Relaxed crystal structures

Rb2Ti(IO3)6 (R-3), relaxed in r2SCAN:
{"group": "R-3", "cell": {"a": 11.477, "c": 11.475}, "sites": [["Rb", "6c", 0, 0, 0.3314], ["Ti", "3a", 0, 0, 0], ["I", "18f", 0.0194, 0.4036, 0.776], ["O", "18f", 0.0444, 0.5735, 0.3612], ["O", "18f", 0.057, 0.1542, 0.1036], ["O", "18f", 0.0634, 0.5409, 0.1235]]}

Rb2TiO3 (C2/m), relaxed in r2SCAN:
{"group": "C2/m", "cell": {"a": 11.887, "b": 6.162, "c": 8.211, "beta": 126.04}, "sites": [["Rb", "4i", 0.559, 0, 0.3329], ["Rb", "4i", 0.8198, 0, 0.2094], ["Ti", "4i", 0.1247, 0, 0.1887], ["O", "4i", 0.2889, 0, 0.2314], ["O", "4i", 0.13, 0, 0.4073], ["O", "4g", 0, 0.213, 0]]}

Rb2TiO3 (P-1), relaxed in r2SCAN:
{"group": "P-1", "cell": {"a": 6.81, "b": 6.194, "c": 8.215, "alpha": 88.01, "beta": 119.73, "gamma": 60.29}, "sites": [["Rb", "2i", 0.1176, 0.4419, 0.3319], ["Rb", "2i", 0.6391, 0.1912, 0.2083], ["Ti", "2i", 0.2476, 0.888, 0.1886], ["O", "2i", 0.5739, 0.755, 0.2322], ["O", "2i", 0.2582, 0.8691, 0.4071], ["O", "2i", -0.0539, 0.2382, -0.0149]]}

Rb2TiO3 (C2/c), relaxed in r2SCAN:
{"group": "C2/c", "cell": {"a": 14.943, "b": 8.852, "c": 13.093, "beta": 119.34}, "sites": [["Rb", "8f", 0.1674, 0.226, 0.5534], ["Rb", "8f", 0.3868, -0.1793, 0.4694], ["Rb", "8f", 0.6647, 0.0882, 0.2946], ["Ti", "4e", 0, 0.309, 0.25], ["Ti", "8f", 0.1293, 0.9753, 0.3184], ["O", "4e", 0, 0.8775, 0.25], ["O", "8f", 0.1166, 0.187, 0.3003], ["O", "8f", 0.0179, 0.4234, 0.3699], ["O", "8f", 0.1965, 0.9429, 0.4709], ["O", "8f", 0.7939, 0.9043, 0.2389]]}

Rb2TiO3 (P-1), relaxed in r2SCAN:
{"group": "P-1", "cell": {"a": 8.736, "b": 9.283, "c": 7.108, "alpha": 72.58, "beta": 62.95, "gamma": 89.82}, "sites": [["Rb", "2i", 0.8183, 0.8824, 0.4348], ["Rb", "2i", 0.4159, 0.8607, 0.3433], ["Rb", "2i", 0.9479, 0.463, 0.3004], ["Rb", "2i", 0.4791, 0.4652, 0.2453], ["Ti", "2i", 0.1772, 0.2134, 0.0031], ["Ti", "2i", 0.7622, 0.1778, 0.0123], ["O", "2i", 0.2196, 0.0084, 0.0513], ["O", "2i", 0.9415, 0.2203, 0.0776], ["O", "2i", 0.2236, 0.3017, 0.1612], ["O", "2i", 0.3063, 0.3209, 0.7146], ["O", "2i", 0.5656, 0.1573, 0.2561], ["O", "2i", 0.7798, 0.3249, 0.7739]]}

Rb2Ti2O5 (P4/nmm), relaxed in r2SCAN:
{"group": "P4/nmm", "origin": 2, "cell": {"a": 6.876, "c": 6.261}, "sites": [["Rb", "4e", 0, 0, 0.5], ["Ti", "2a", 0.75, 0.25, 0], ["Ti", "2c", 0.25, 0.25, 0.9435], ["O", "8i", 0.25, 0.5263, 0.8434], ["O", "2c", 0.25, 0.25, 0.2178]]}

Rb2Ti2O5 (Cmce), relaxed in r2SCAN:
{"group": "Cmce", "cell": {"a": 6.025, "b": 17.161, "c": 7.495}, "sites": [["Rb", "8f", 0, 0.1765, 0.4243], ["Ti", "8f", 0, 0.0956, 0.8903], ["O", "4a", 0, 0, 0], ["O", "8e", 0.25, 0.3893, 0.25], ["O", "8f", 0, 0.1676, 0.051]]}

Rb2Ti4O9 (P63/m), relaxed in r2SCAN:
{"group": "P6_3/m", "cell": {"a": 7.219, "c": 10.581}, "sites": [["Rb", "4f", "1/3", "2/3", 0.0588], ["Ti", "2b", 0, 0, 0], ["Ti", "6h", 0.3616, 0.2398, 0.25], ["O", "6h", 0.4816, 0.065, 0.25], ["O", "12i", 0.221, 0.2202, 0.1077]]}

Rb2Ti2O5 (P-43m), relaxed in r2SCAN:
{"group": "P-43m", "cell": {"a": 7.21}, "sites": [["Rb", "4e", 0.6939, 0.6939, 0.6939], ["Ti", "4e", 0.1578, 0.1578, 0.1578], ["O", "4e", 0.2965, 0.2965, 0.2965], ["O", "6f", 0.2876, 0, 0]]}
